Relaxed point defects in SrLaScO4 (Cmc21)

Each is one defect in a periodic cell, named by the atoms that it adds and removes. Nearby atoms may have rearranged, and its site needn't be the most stable one. Unless it was free, the lattice is the bulk crystal's, which may come from another functional.

Sr in place of one Sc atom (La12O48Sc11Sr13, charge -1), loosely relaxed in r2SCAN:
84
Lattice="0 0 -11.6821 8.5296 6.2167 -5.841 8.5296 -6.2167 -5.841" pbc="T T T"
O 14.051 -0.992 -20.775
La 13.909 1.259 -20.274
O 12.795 -3.08 -18.929
O 14.44 0.975 -17.918
Sc 11.384 -3.163 -17.451
La 8.53 -1.247 -17.506
Sr 11.311 1.349 -17.52
La 14.09 -1.34 -17.38
Sc 8.51 3.208 -17.435
O 11.691 -1.04 -17.237
O 8.75 5.213 -17.058
O 9.988 -3.439 -16.077
O 6.817 -4.018 -15.989
O 12.795 2.795 -15.96
O 7.105 2.938 -15.99
O 9.912 2.788 -15.948
O 8.961 -0.686 -15.278
O 14.209 -0.922 -15.033
Sr 11.371 -1.333 -14.671
Sr 5.451 -1.236 -14.564
Sr 8.549 4.894 -14.587
Sr 8.329 -3.006 -14.55
La 8.454 1.326 -14.45
La 14.061 1.321 -14.464
Sc 5.691 3.058 -14.512
Sc 11.356 3.074 -14.513
O 6.066 1.017 -14.171
O 11.637 1.014 -14.168
O 8.957 -5.317 -13.952
O 4.231 -2.954 -13.064
O 9.919 3.206 -13.07
O 12.808 -2.915 -13.042
O 7.043 3.514 -12.993
O 9.958 -2.737 -12.889
O 7.022 -2.155 -12.836
O 13.974 0.867 -12.177
O 2.75 0.911 -12.126
O 8.496 0.921 -11.977
Sr 5.69 1.288 -11.689
Sr 11.383 1.301 -11.698
Sr 8.508 -4.937 -11.594
Sc 11.411 -3.162 -11.571
Sc 5.65 -2.95 -11.589
Sc 8.492 3.099 -11.597
La 2.792 -1.295 -11.477
La 14.049 -1.327 -11.518
La 8.68 -1.361 -11.425
O 11.608 -1.055 -11.191
O 8.835 5.162 -11.239
O 5.137 -0.956 -11.129
O 7.095 -3.159 -10.152
O 12.701 3.015 -10.189
O 9.973 -3.261 -10.101
O 4.248 2.775 -10.116
O 9.885 2.803 -10.105
O 7.093 2.949 -10.136
O 2.778 -0.974 -9.064
O 8.582 -0.908 -8.977
Sr 8.476 4.888 -8.776
Sc 8.485 -3.111 -8.664
Sr 11.379 -1.364 -8.718
Sr 5.608 -1.3 -8.744
Sc 5.661 3.061 -8.669
Sc 11.307 3.107 -8.682
La 2.612 1.317 -8.56
La 8.44 1.366 -8.613
O 8.718 -5.184 -8.471
O 11.501 1.017 -8.389
O 6.022 1.032 -8.298
O 7.08 -3.018 -7.215
O 9.92 -2.832 -7.204
O 4.211 -2.717 -7.163
O 9.924 3.327 -7.233
O 7.042 3.498 -7.168
O 8.54 0.991 -6.268
O 2.933 0.894 -6.138
Sr 8.551 -4.919 -5.905
Sr 5.748 1.266 -5.807
Sc 5.678 -3.136 -5.726
La 2.666 -1.375 -5.686
O 6.189 -1.128 -5.279
O 4.257 2.69 -4.241
O 2.87 -0.916 -3.249
La 2.67 1.362 -2.773

La in place of one O atom (La13O47Sc12Sr12, charge +1), loosely relaxed in r2SCAN:
84
Lattice="0 0 -11.6821 8.5296 6.2167 -5.841 8.5296 -6.2167 -5.841" pbc="T T T"
O 14.392 -1.035 -20.779
La 14.048 1.217 -20.197
O 12.809 -3.019 -18.959
O 12.595 3.148 -18.664
O 14.191 0.811 -17.796
La 8.933 -1.428 -17.664
Sr 8.497 -4.938 -17.486
Sc 11.429 -3.276 -17.457
Sr 11.381 1.263 -17.441
Sc 8.52 2.996 -17.419
La 14.052 -1.421 -17.342
O 11.543 -1.141 -17.273
O 8.232 5.111 -17.102
O 7.301 -2.518 -16.072
O 10 -3.214 -15.982
O 10.098 3.031 -16.04
La 7.181 0.061 -15.767
O 7.288 2.529 -15.812
O 12.989 2.747 -15.776
O 13.98 -0.926 -14.897
Sr 11.387 -1.3 -14.647
Sr 8.509 4.87 -14.63
O 8.731 -5.172 -14.457
Sc 8.482 -3.08 -14.531
Sc 5.759 3.034 -14.527
Sc 11.487 3.187 -14.461
O 5.399 0.96 -14.271
La 14.21 1.297 -14.247
Sr 5.345 -1.484 -14.147
La 8.994 1.46 -14.1
O 11.402 1.067 -14.046
O 6.89 -3.249 -13.248
O 12.624 -3.028 -13.228
O 9.791 -2.9 -12.981
O 7.081 3.338 -12.962
O 10.001 3.377 -13.03
O 2.643 0.848 -12.023
Sr 8.554 -4.902 -11.771
O 14.264 1.013 -11.802
Sr 5.857 1.261 -11.684
Sc 11.338 -3.086 -11.618
O 8.491 1.02 -11.64
Sc 5.694 -3.235 -11.547
La 2.881 -1.39 -11.5
La 8.652 -1.29 -11.486
La 14.359 -1.325 -11.473
O 5.418 -1.114 -11.458
Sr 11.531 1.336 -11.528
Sc 8.57 3.253 -11.516
O 11.107 -1.049 -11.282
O 8.904 5.264 -11.194
O 7.267 -3.122 -10.3
O 4.325 2.715 -10.217
O 10.072 -3.609 -10.058
O 10.034 2.832 -10.131
O 7.166 3.214 -10.065
O 12.975 2.9 -9.922
O 3.015 -0.911 -9.136
O 8.75 -0.977 -8.998
Sr 5.717 -1.33 -8.876
Sr 11.362 -1.411 -8.791
Sc 8.526 -3.219 -8.717
La 8.431 1.318 -8.692
La 2.682 1.354 -8.657
Sc 5.662 3.153 -8.715
Sr 8.584 4.928 -8.703
O 6.039 1.029 -8.587
Sc 11.321 2.987 -8.613
O 11.654 0.922 -8.373
O 8.07 -5.198 -8.286
O 9.997 -3.066 -7.276
O 9.827 3.215 -7.268
O 7.123 -2.741 -7.213
O 4.272 -2.792 -7.083
O 6.931 3.311 -7.082
O 2.83 0.931 -6.3
O 8.507 0.886 -6.311
Sr 5.405 1.389 -6.219
Sc 5.73 -2.831 -5.661
La 2.825 -1.28 -5.578
O 5.258 -0.827 -5.27
O 4.394 3.017 -4.45
O 2.794 -0.996 -3.037
La 2.995 1.305 -2.749

La in place of one O atom (La13O47Sc12Sr12, charge +3), loosely relaxed in r2SCAN:
84
Lattice="0 0 -11.6821 8.5296 6.2167 -5.841 8.5296 -6.2167 -5.841" pbc="T T T"
La 15.687 0.04 -21.766
O 13.885 -0.78 -20.654
La 13.792 1.528 -19.878
O 12.987 -2.787 -18.785
O 14.131 0.981 -17.553
Sc 11.448 -3.063 -17.472
La 8.711 -1.267 -17.356
Sr 11.276 1.364 -17.364
Sc 8.533 3.335 -17.352
La 14.392 -1.333 -17.34
O 11.079 -1.044 -17.07
O 9.018 5.406 -16.89
O 6.925 3.645 -16.151
O 9.882 -3.45 -16.039
O 12.674 2.988 -16.016
O 6.963 -3.708 -15.795
O 9.756 2.869 -15.695
O 8.432 -1.039 -14.981
O 14.117 -1.031 -14.903
Sr 11.351 -1.369 -14.613
Sr 5.664 -1.278 -14.629
La 14.069 1.301 -14.557
Sc 5.686 3.246 -14.575
Sc 8.441 -3.117 -14.534
O 5.988 1.128 -14.537
La 8.383 1.295 -14.474
Sc 11.425 3.024 -14.452
O 11.657 0.974 -14.254
Sr 8.98 4.81 -14.107
O 9.925 -3.074 -13.155
O 7.281 3.242 -13.223
O 4.26 -2.781 -13.029
O 7.148 -2.848 -12.929
O 10.227 3.305 -12.769
O 2.928 0.973 -12.219
O 14.466 0.818 -12.085
O 8.652 0.889 -12.135
La 13.796 -1.502 -11.892
Sr 5.67 1.353 -11.826
Sr 11.369 1.319 -11.665
Sc 11.292 -3.29 -11.639
La 8.708 -1.337 -11.561
O 11.356 -1.099 -11.559
Sc 8.566 3.015 -11.557
Sr 8.394 -4.883 -11.523
Sc 5.675 -2.899 -11.483
La 2.934 -1.241 -11.421
O 8.255 5.129 -11.375
O 5.471 -0.911 -11.186
O 9.852 -3.184 -10.265
O 7.042 2.806 -10.242
O 4.2 2.71 -10.09
O 12.735 2.859 -10.142
O 6.962 -3.241 -9.95
O 9.781 2.826 -9.94
O 8.653 -0.864 -9.142
O 2.931 -0.936 -8.867
Sr 11.383 -1.254 -8.818
Sr 8.505 4.908 -8.836
Sc 8.533 -2.979 -8.705
Sr 5.677 -1.273 -8.665
Sc 5.724 2.966 -8.731
O 8.817 -5.146 -8.629
La 2.789 1.382 -8.617
Sc 11.281 3.198 -8.629
La 8.475 1.347 -8.458
O 6.111 1.017 -8.192
O 11.404 1.103 -8.181
O 4.457 -3.064 -7.264
O 10.105 -2.891 -7.35
O 4.215 3.069 -7.297
O 7.109 3.516 -7.221
O 9.997 3.485 -7.063
O 7.364 -2.815 -7.009
Sr 8.869 -4.77 -6.243
O 2.746 0.861 -6.128
O 8.455 1.082 -5.939
Sc 5.788 -3.207 -5.721
La 3.143 -1.367 -5.677
Sr 5.802 1.29 -5.731
O 5.569 -1.104 -5.443
O 4.183 2.903 -4.304
O 2.889 -0.923 -3.327
La 2.734 1.346 -2.896

La in place of one O atom (La13O47Sc12Sr12, charge -1), loosely relaxed in r2SCAN:
84
Lattice="0 0 -11.6821 8.5296 6.2167 -5.841 8.5296 -6.2167 -5.841" pbc="T T T"
La 15.638 0.507 -21.376
La 13.582 1.073 -19.772
O 12.931 -2.753 -18.825
Sc 11.457 -3.032 -17.431
Sc 8.524 3.367 -17.356
La 8.704 -1.38 -17.307
La 14.461 -1.343 -17.325
O 14.048 0.97 -17.336
Sr 11.242 1.346 -17.268
O 11.162 -1.031 -17.067
O 8.609 5.375 -16.986
O 7.366 -3.242 -16.223
O 12.75 3.05 -15.984
O 7.02 3.063 -16.047
O 10.03 -3.322 -15.947
O 9.828 2.903 -15.791
O 8.643 -0.909 -14.985
O 14.26 -1.004 -14.878
La 14.103 1.325 -14.659
Sr 5.629 -1.391 -14.643
Sr 11.34 -1.355 -14.592
Sc 5.647 3.217 -14.584
La 8.296 1.339 -14.526
Sc 11.41 3.089 -14.482
Sc 8.413 -3.079 -14.449
O 5.908 1.019 -14.321
O 11.689 1.017 -14.319
Sr 8.82 4.831 -14.201
O 12.809 -3.079 -13.088
O 9.932 -3.012 -13.086
O 7.196 3.231 -13.123
O 4.27 -2.885 -13.013
O 7.229 -2.331 -12.894
O 10.16 3.333 -12.861
O 8.692 0.928 -12.146
O 14.309 0.925 -12.136
O 2.869 0.965 -12.137
La 14.01 -1.374 -11.771
Sr 5.685 1.34 -11.807
Sr 11.456 1.337 -11.752
Sr 8.483 -4.932 -11.587
Sc 11.374 -3.259 -11.631
Sc 5.722 -2.896 -11.582
La 8.806 -1.294 -11.552
Sc 8.592 2.999 -11.563
O 11.408 -1.087 -11.522
La 2.932 -1.274 -11.422
O 8.373 5.111 -11.301
O 5.312 -0.907 -11.187
O 9.953 -3.213 -10.2
O 7.122 2.796 -10.181
O 7.067 -3.233 -10.108
O 12.835 2.744 -10.094
O 4.288 2.76 -10.123
O 9.899 2.841 -10.015
O 13.693 -1.042 -9.459
O 8.658 -0.881 -9.143
O 2.852 -0.915 -8.962
Sr 11.298 -1.333 -8.829
Sr 8.532 4.876 -8.801
Sc 8.527 -3.026 -8.731
Sr 5.67 -1.279 -8.718
Sc 5.743 2.955 -8.696
O 8.791 -5.164 -8.581
La 2.736 1.391 -8.623
Sc 11.344 3.11 -8.627
La 8.562 1.323 -8.419
O 6.111 0.994 -8.216
O 11.112 1.03 -8.119
O 10.029 -2.892 -7.273
O 4.344 -2.941 -7.237
O 7.19 -2.792 -7.244
O 7.141 3.445 -7.21
O 10.013 3.5 -7.088
O 2.674 0.858 -6.169
Sr 8.801 -4.783 -6.145
O 8.505 0.975 -5.991
Sc 5.76 -3.156 -5.787
Sr 5.827 1.282 -5.767
La 3.041 -1.35 -5.672
O 5.436 -1.074 -5.441
O 4.168 2.632 -4.263
O 2.917 -0.961 -3.29
La 2.751 1.315 -2.83

La in place of one O atom (La13O47Sc12Sr12, charge -3, atomic moments summing to 1.1 μB), loosely relaxed in r2SCAN:
84
Lattice="0 0 -11.6821 8.5296 6.2167 -5.841 8.5296 -6.2167 -5.841" pbc="T T T"
La 15.596 0.632 -21.273
O 13.995 -1.19 -20.958
La 13.485 1.241 -19.861
O 12.868 -2.938 -18.863
La 14.344 -1.23 -17.5
Sc 11.435 -3.144 -17.399
La 8.709 -1.399 -17.376
Sc 8.498 3.305 -17.37
Sr 11.282 1.295 -17.329
O 14.303 1.074 -17.223
O 11.255 -1.087 -17.129
O 8.289 5.28 -16.881
O 7.392 -3.133 -16.227
O 12.844 2.95 -15.954
O 10.049 -3.262 -15.866
O 7.208 2.64 -15.91
O 9.969 3.038 -15.92
O 8.644 -0.844 -15.082
O 14.145 -1.017 -14.992
Sr 5.636 -1.379 -14.744
La 14.355 1.317 -14.702
Sr 11.398 -1.369 -14.639
Sc 5.727 3.04 -14.574
La 8.678 1.329 -14.459
Sc 11.471 3.042 -14.49
Sc 8.422 -2.956 -14.422
O 11.171 0.99 -14.33
Sr 8.823 4.76 -14.309
O 5.377 0.933 -14.213
O 12.76 -3.002 -13.137
O 7.193 3.136 -13.119
O 9.888 -2.943 -12.999
O 4.23 -2.757 -13.011
O 7.215 -2.037 -12.94
O 10.126 3.278 -12.905
O 14.456 0.88 -12.276
O 2.692 0.888 -12.078
O 8.685 0.914 -12.028
Sr 5.748 1.293 -11.75
Sr 11.384 1.347 -11.689
Sr 8.497 -4.95 -11.569
Sc 11.408 -3.221 -11.606
Sc 5.784 -2.885 -11.645
La 14.029 -1.312 -11.636
Sc 8.556 3.053 -11.557
La 2.954 -1.321 -11.371
La 8.82 -1.311 -11.446
O 11.446 -1.067 -11.37
O 8.368 5.112 -11.352
O 5.235 -0.912 -11.09
O 7.23 -2.953 -10.227
O 12.695 2.992 -10.182
O 10.073 -3.355 -10.084
O 4.275 2.6 -10.125
O 7.142 2.815 -10.135
O 9.873 2.868 -10.035
O 8.815 -0.897 -9.022
Sr 8.468 4.87 -8.859
O 2.914 -0.957 -8.841
Sc 8.575 -3.025 -8.715
Sr 5.651 -1.3 -8.665
Sr 11.432 -1.309 -8.68
Sc 5.713 2.996 -8.716
O 8.297 -5.158 -8.646
La 2.74 1.374 -8.586
Sc 11.292 3.232 -8.637
La 8.581 1.328 -8.474
O 6.107 0.998 -8.26
O 11.052 1.13 -8.146
O 7.181 -2.795 -7.262
O 4.356 -3.122 -7.244
O 10 -2.991 -7.224
O 7.051 3.446 -7.153
O 9.933 3.638 -7.12
Sr 8.689 -4.9 -6.205
O 2.779 0.898 -6.2
O 8.626 0.98 -6.103
Sc 5.75 -3.252 -5.76
Sr 5.829 1.281 -5.848
La 3.042 -1.358 -5.728
O 5.437 -1.067 -5.582
O 4.321 2.724 -4.386
O 2.758 -0.88 -3.376
La 3.002 1.33 -2.777

La in place of one O atom (La13O47Sc12Sr12, charge +2, atomic moments summing to 0.5 μB), loosely relaxed in r2SCAN:
84
Lattice="0 0 -11.6821 8.5296 6.2167 -5.841 8.5296 -6.2167 -5.841" pbc="T T T"
O 14.381 -1.036 -20.789
La 14.051 1.216 -20.2
O 12.821 -3.039 -18.953
O 12.59 3.144 -18.658
O 14.204 0.817 -17.797
La 8.95 -1.475 -17.688
Sr 8.5 -4.952 -17.49
Sc 11.439 -3.295 -17.458
Sr 11.399 1.27 -17.434
Sc 8.508 3.018 -17.406
La 14.048 -1.411 -17.344
O 11.509 -1.144 -17.298
O 8.23 5.107 -17.108
O 7.312 -2.501 -16.096
O 9.992 -3.204 -15.997
O 10.083 3.02 -16.015
La 7.134 0.094 -15.808
O 7.302 2.542 -15.79
O 12.992 2.754 -15.78
O 13.959 -0.919 -14.906
Sr 11.376 -1.298 -14.643
Sr 8.512 4.882 -14.63
O 8.722 -5.165 -14.463
Sc 8.477 -3.09 -14.54
Sc 5.767 3.052 -14.52
Sc 11.5 3.203 -14.461
La 14.213 1.295 -14.259
O 5.488 0.947 -14.247
Sr 5.318 -1.498 -14.142
O 11.358 1.081 -14.06
La 8.977 1.494 -14.082
O 6.888 -3.218 -13.263
O 12.621 -3.011 -13.226
O 9.785 -2.893 -12.982
O 7.093 3.372 -12.957
O 10.002 3.367 -13.025
O 2.659 0.84 -12.024
Sr 8.55 -4.908 -11.773
O 14.269 1.027 -11.803
O 8.48 1.019 -11.722
Sc 5.704 -3.226 -11.552
Sc 11.338 -3.092 -11.617
Sr 5.852 1.271 -11.647
La 2.894 -1.392 -11.492
La 8.673 -1.29 -11.472
La 14.344 -1.316 -11.478
O 5.422 -1.109 -11.459
Sr 11.528 1.336 -11.532
Sc 8.568 3.272 -11.499
O 11.116 -1.053 -11.274
O 8.932 5.263 -11.176
O 7.279 -3.113 -10.308
O 4.317 2.728 -10.207
O 10.077 -3.623 -10.06
O 10.015 2.794 -10.117
O 7.163 3.217 -10.064
O 12.969 2.91 -9.926
O 3.012 -0.909 -9.137
O 8.762 -0.975 -8.991
Sr 5.73 -1.333 -8.875
Sr 11.376 -1.408 -8.785
Sc 8.53 -3.243 -8.727
La 8.42 1.325 -8.657
La 2.677 1.355 -8.661
Sc 5.659 3.174 -8.718
Sr 8.595 4.926 -8.691
O 6.038 1.035 -8.613
Sc 11.318 2.964 -8.612
O 11.673 0.917 -8.362
O 8.061 -5.207 -8.293
O 10.008 -3.095 -7.29
O 9.818 3.153 -7.258
O 7.142 -2.741 -7.213
O 4.279 -2.783 -7.081
O 6.927 3.311 -7.082
O 2.833 0.925 -6.311
Sr 5.384 1.401 -6.262
O 8.402 0.853 -6.237
Sc 5.735 -2.857 -5.664
La 2.827 -1.28 -5.571
O 5.292 -0.813 -5.259
O 4.396 2.986 -4.44
O 2.798 -1.004 -3.03
La 3.007 1.309 -2.752

La in place of one O atom (La13O47Sc12Sr12, charge +4, atomic moments summing to 0.4 μB), loosely relaxed in r2SCAN:
84
Lattice="0 0 -11.6821 8.5296 6.2167 -5.841 8.5296 -6.2167 -5.841" pbc="T T T"
La 15.662 0.051 -21.801
O 13.907 -0.76 -20.585
La 13.724 1.529 -19.865
O 12.98 -2.81 -18.797
O 14.157 0.978 -17.568
Sc 11.446 -3.079 -17.474
La 8.719 -1.244 -17.404
La 14.375 -1.342 -17.347
Sr 11.263 1.368 -17.347
Sc 8.53 3.348 -17.349
O 11.076 -1.057 -17.072
O 9.032 5.424 -16.812
O 6.914 3.706 -16.165
O 9.875 -3.515 -16.023
O 12.686 2.982 -16.006
O 6.967 -3.79 -15.752
O 9.753 2.876 -15.684
O 8.445 -1.042 -15.007
O 14.104 -1.032 -14.905
Sc 8.441 -3.043 -14.553
Sr 11.356 -1.362 -14.618
Sr 5.636 -1.261 -14.614
O 5.997 1.138 -14.566
Sc 5.693 3.249 -14.581
La 8.393 1.295 -14.469
La 14.073 1.297 -14.548
Sc 11.434 3.016 -14.443
O 11.658 0.973 -14.253
Sr 8.999 4.792 -14.112
O 9.901 -3.133 -13.17
O 7.295 3.23 -13.246
O 4.238 -2.778 -13.008
O 7.147 -2.872 -12.945
O 10.233 3.3 -12.768
O 2.931 0.965 -12.23
O 14.483 0.782 -12.068
O 8.646 0.888 -12.122
La 13.763 -1.53 -11.917
Sr 5.68 1.349 -11.831
Sr 11.366 1.32 -11.659
Sc 11.274 -3.297 -11.645
O 11.337 -1.107 -11.591
Sc 8.566 3.022 -11.567
Sr 8.39 -4.875 -11.468
Sc 5.679 -2.904 -11.483
La 8.692 -1.33 -11.533
La 2.943 -1.236 -11.411
O 8.242 5.143 -11.429
O 5.494 -0.917 -11.195
O 9.856 -3.168 -10.257
O 7.042 2.83 -10.252
O 4.203 2.701 -10.097
O 12.744 2.857 -10.119
O 6.97 -3.237 -9.952
O 9.781 2.858 -9.947
O 8.648 -0.864 -9.114
Sr 8.481 4.91 -8.857
Sr 11.378 -1.261 -8.813
O 2.943 -0.937 -8.847
O 8.817 -5.148 -8.655
Sc 8.533 -2.983 -8.697
Sr 5.686 -1.276 -8.666
Sc 5.73 2.965 -8.741
La 2.827 1.387 -8.62
Sc 11.263 3.233 -8.624
La 8.482 1.36 -8.468
O 6.109 1.019 -8.201
O 11.371 1.116 -8.18
O 10.103 -2.894 -7.345
O 4.202 3.061 -7.313
O 4.47 -3.082 -7.241
O 7.101 3.522 -7.22
O 9.981 3.534 -7.062
O 7.373 -2.84 -6.99
Sr 8.884 -4.792 -6.265
O 2.741 0.858 -6.127
O 8.464 1.106 -5.945
Sc 5.797 -3.201 -5.702
La 3.15 -1.367 -5.682
Sr 5.808 1.28 -5.731
O 5.594 -1.121 -5.432
O 4.191 2.929 -4.326
O 2.919 -0.91 -3.336
La 2.751 1.353 -2.901

La in place of one O atom (La13O47Sc12Sr12, charge -2, atomic moments summing to 0.5 μB), loosely relaxed in r2SCAN:
84
Lattice="0 0 -11.6821 8.5296 6.2167 -5.841 8.5296 -6.2167 -5.841" pbc="T T T"
La 15.664 0.492 -21.414
La 13.647 1.001 -19.711
O 12.885 -2.868 -18.886
Sc 11.463 -3.045 -17.42
Sc 8.5 3.338 -17.381
La 8.708 -1.384 -17.308
La 14.404 -1.333 -17.293
Sr 11.237 1.349 -17.303
O 8.237 5.344 -17.273
O 14.37 1.046 -17.227
O 11.278 -1.026 -17.068
O 7.385 -3.263 -16.249
O 10.042 -3.219 -15.91
O 7.161 2.85 -15.935
O 12.824 2.923 -15.93
O 9.917 3.144 -15.889
O 8.518 -0.873 -15.021
O 14.136 -0.973 -14.765
Sr 5.653 -1.391 -14.662
Sr 11.352 -1.342 -14.583
La 14.353 1.367 -14.623
Sc 5.718 3.289 -14.591
La 8.569 1.366 -14.49
Sc 11.429 3.079 -14.482
Sc 8.41 -3.081 -14.448
O 5.475 0.996 -14.273
O 11.091 1.038 -14.331
Sr 8.831 4.858 -14.106
O 12.766 -3.083 -13.141
O 7.208 3.151 -13.113
O 9.888 -3.024 -13.047
O 4.266 -2.919 -12.989
O 7.199 -2.298 -12.931
O 10.149 3.319 -12.85
O 2.772 0.932 -12.089
O 8.619 0.908 -12.079
O 14.235 0.951 -12.132
La 14.038 -1.352 -11.872
Sr 5.736 1.325 -11.81
Sr 11.431 1.329 -11.736
Sc 11.385 -3.259 -11.625
Sc 5.746 -2.902 -11.58
Sr 8.477 -4.927 -11.526
La 8.795 -1.319 -11.522
O 11.351 -1.097 -11.532
Sc 8.58 3.01 -11.536
La 2.931 -1.299 -11.401
O 8.416 5.108 -11.32
O 5.231 -0.919 -11.171
O 7.185 -2.945 -10.169
O 4.303 2.681 -10.16
O 7.126 2.865 -10.155
O 12.776 2.866 -10.151
O 10.048 -3.357 -10.105
O 9.898 2.801 -10.004
O 13.734 -1.019 -9.561
O 8.814 -0.869 -9.106
O 2.942 -0.926 -8.908
Sr 11.362 -1.327 -8.798
Sr 8.532 4.882 -8.767
Sc 8.581 -2.998 -8.715
Sr 5.641 -1.292 -8.71
Sc 5.723 2.915 -8.709
O 8.252 -5.129 -8.619
La 2.733 1.374 -8.63
Sc 11.364 3.102 -8.624
La 8.589 1.322 -8.429
O 6.129 0.962 -8.254
O 11.158 1.041 -8.136
O 7.184 -2.752 -7.254
O 4.343 -3.015 -7.247
O 10.023 -2.911 -7.238
O 7.102 3.325 -7.211
O 9.99 3.492 -7.115
Sr 8.796 -4.802 -6.185
O 2.751 0.853 -6.202
O 8.617 0.969 -6.011
Sc 5.752 -3.149 -5.784
Sr 5.845 1.286 -5.782
La 3.036 -1.356 -5.658
O 5.461 -1.064 -5.479
O 4.293 2.742 -4.375
O 2.853 -0.939 -3.285
La 3.1 1.342 -2.782

La in place of one O atom (La13O47Sc12Sr12, charge -4, atomic moments summing to 0.7 μB), loosely relaxed in r2SCAN:
84
Lattice="0 0 -11.6821 8.5296 6.2167 -5.841 8.5296 -6.2167 -5.841" pbc="T T T"
La 15.609 0.654 -21.263
O 14.127 -1.2 -20.651
La 13.442 1.287 -19.903
O 12.856 -2.993 -18.851
La 14.319 -1.176 -17.676
Sc 11.426 -3.168 -17.395
La 8.696 -1.403 -17.388
Sc 8.49 3.328 -17.368
Sr 11.308 1.283 -17.317
O 11.237 -1.1 -17.175
O 14.151 1.081 -17.23
O 8.336 5.28 -16.809
O 7.418 -3.125 -16.256
O 7.209 2.63 -15.911
O 9.974 3.033 -15.917
O 12.841 2.99 -15.949
O 10.069 -3.263 -15.846
O 14.184 -1.038 -15.089
O 8.661 -0.855 -15.081
Sr 5.661 -1.38 -14.777
Sr 11.4 -1.368 -14.659
La 14.343 1.282 -14.723
Sc 5.74 2.992 -14.552
La 8.702 1.319 -14.468
Sc 11.477 3.031 -14.479
Sc 8.425 -2.989 -14.431
O 11.175 0.98 -14.365
Sr 8.815 4.77 -14.285
O 5.333 0.911 -14.228
O 12.756 -2.953 -13.148
O 12.89 3.031 -13.074
O 7.215 3.054 -13.121
O 9.879 -2.989 -12.99
O 4.216 -2.697 -13.032
O 7.211 -2.036 -12.959
O 10.129 3.269 -12.904
O 14.59 0.828 -12.345
O 2.683 0.873 -12.07
O 8.722 0.9 -12.025
Sc 5.776 -2.892 -11.666
Sr 5.739 1.292 -11.729
Sr 8.543 -4.958 -11.566
Sc 11.42 -3.189 -11.609
Sr 11.369 1.347 -11.635
Sc 8.551 3.038 -11.556
La 8.811 -1.32 -11.454
La 13.999 -1.251 -11.474
O 11.386 -1.066 -11.371
O 8.349 5.103 -11.417
La 2.955 -1.325 -11.348
O 5.25 -0.911 -11.075
O 7.235 -3.005 -10.258
O 12.683 3.072 -10.172
O 10.079 -3.357 -10.088
O 4.264 2.577 -10.111
O 7.16 2.765 -10.121
O 9.865 2.872 -10.031
O 8.793 -0.905 -9.016
Sr 8.437 4.868 -8.902
O 2.93 -0.961 -8.795
O 8.312 -5.168 -8.697
Sc 8.571 -3.03 -8.724
Sr 11.452 -1.275 -8.658
Sc 5.717 3.052 -8.722
Sr 5.659 -1.315 -8.647
La 2.765 1.374 -8.566
Sc 11.259 3.291 -8.629
La 8.557 1.331 -8.464
O 6.063 1.008 -8.255
O 11.008 1.179 -8.116
O 7.179 -2.814 -7.278
O 9.992 -3.018 -7.229
O 7.058 3.464 -7.156
O 9.92 3.705 -7.113
Sr 8.668 -4.937 -6.239
O 2.862 0.925 -6.172
O 8.607 0.978 -6.1
Sr 5.811 1.311 -5.86
Sc 5.755 -3.323 -5.758
La 3.076 -1.361 -5.741
O 5.459 -1.058 -5.623
O 4.334 2.823 -4.37
O 2.681 -0.849 -3.413
La 2.974 1.337 -2.775

La in place of one Sr atom (La13O48Sc12Sr11, charge +1), loosely relaxed in r2SCAN:
84
Lattice="0 0 -11.6821 8.5296 6.2167 -5.841 8.5296 -6.2167 -5.841" pbc="T T T"
O 14.138 -0.936 -20.786
La 14.053 1.331 -20.277
O 12.768 -3.041 -18.898
O 14.192 0.926 -17.89
Sr 11.358 1.322 -17.517
Sc 11.354 -3.083 -17.432
La 8.394 -1.306 -17.359
La 14.076 -1.332 -17.366
Sc 8.491 3.109 -17.45
O 11.667 -1.04 -17.116
O 8.728 5.263 -17.118
O 7.075 -3.51 -15.961
O 9.872 -3.278 -16.045
O 7.072 2.98 -16.001
O 12.771 2.967 -15.992
O 9.892 2.852 -15.943
O 8.523 -0.924 -14.967
O 14.171 -0.93 -14.988
Sr 5.671 -1.301 -14.59
Sr 11.375 -1.313 -14.596
Sr 8.523 4.892 -14.597
Sc 8.501 -3.116 -14.517
Sc 5.66 3.087 -14.513
Sc 11.355 3.095 -14.509
La 8.386 1.344 -14.434
La 14.079 1.33 -14.438
O 8.826 -5.184 -14.221
O 6.024 1.036 -14.181
O 11.661 1.038 -14.187
O 7.078 -2.963 -13.083
O 12.788 -2.949 -13.05
O 9.937 3.257 -13.059
O 9.9 -2.79 -13.026
O 4.205 -2.745 -13.006
O 7.055 3.465 -13.015
O 2.632 0.918 -12.012
O 8.501 0.932 -12.042
O 14.291 0.908 -12.047
Sr 8.503 -4.899 -11.718
Sr 5.723 1.329 -11.682
Sr 11.332 1.318 -11.674
Sc 5.659 -3.097 -11.596
Sc 11.349 -3.099 -11.593
Sc 8.508 3.148 -11.592
La 2.706 -1.37 -11.5
La 8.384 -1.327 -11.546
La 14.07 -1.349 -11.514
O 5.999 -1.034 -11.271
O 11.645 -1.042 -11.255
O 8.833 5.197 -11.26
O 7.074 2.969 -10.158
O 7.045 -3.463 -10.085
O 9.923 -3.34 -10.145
O 4.181 2.734 -10.078
O 9.882 2.776 -10.075
O 12.781 2.954 -10.14
O 2.839 -0.926 -9.117
O 8.513 -0.938 -9.146
Sr 5.668 -1.313 -8.774
Sr 11.382 -1.306 -8.761
Sr 8.505 4.901 -8.767
Sc 8.501 -3.087 -8.69
Sc 5.655 3.092 -8.675
Sc 11.346 3.105 -8.668
La 2.697 1.325 -8.591
La 8.385 1.338 -8.614
O 6.008 1.035 -8.355
O 11.651 1.052 -8.325
O 8.762 -5.178 -8.225
O 7.123 -2.96 -7.195
O 4.227 -2.779 -7.175
O 9.895 -2.778 -7.179
O 9.937 3.332 -7.208
O 7.059 3.45 -7.188
O 2.861 0.912 -6.22
O 8.544 0.955 -6.205
La 8.523 -4.913 -5.862
Sr 5.652 1.309 -5.854
Sc 5.663 -3.077 -5.751
La 2.697 -1.328 -5.673
O 6.008 -1.04 -5.404
O 4.198 2.745 -4.238
O 2.836 -0.9 -3.291
La 2.694 1.359 -2.748
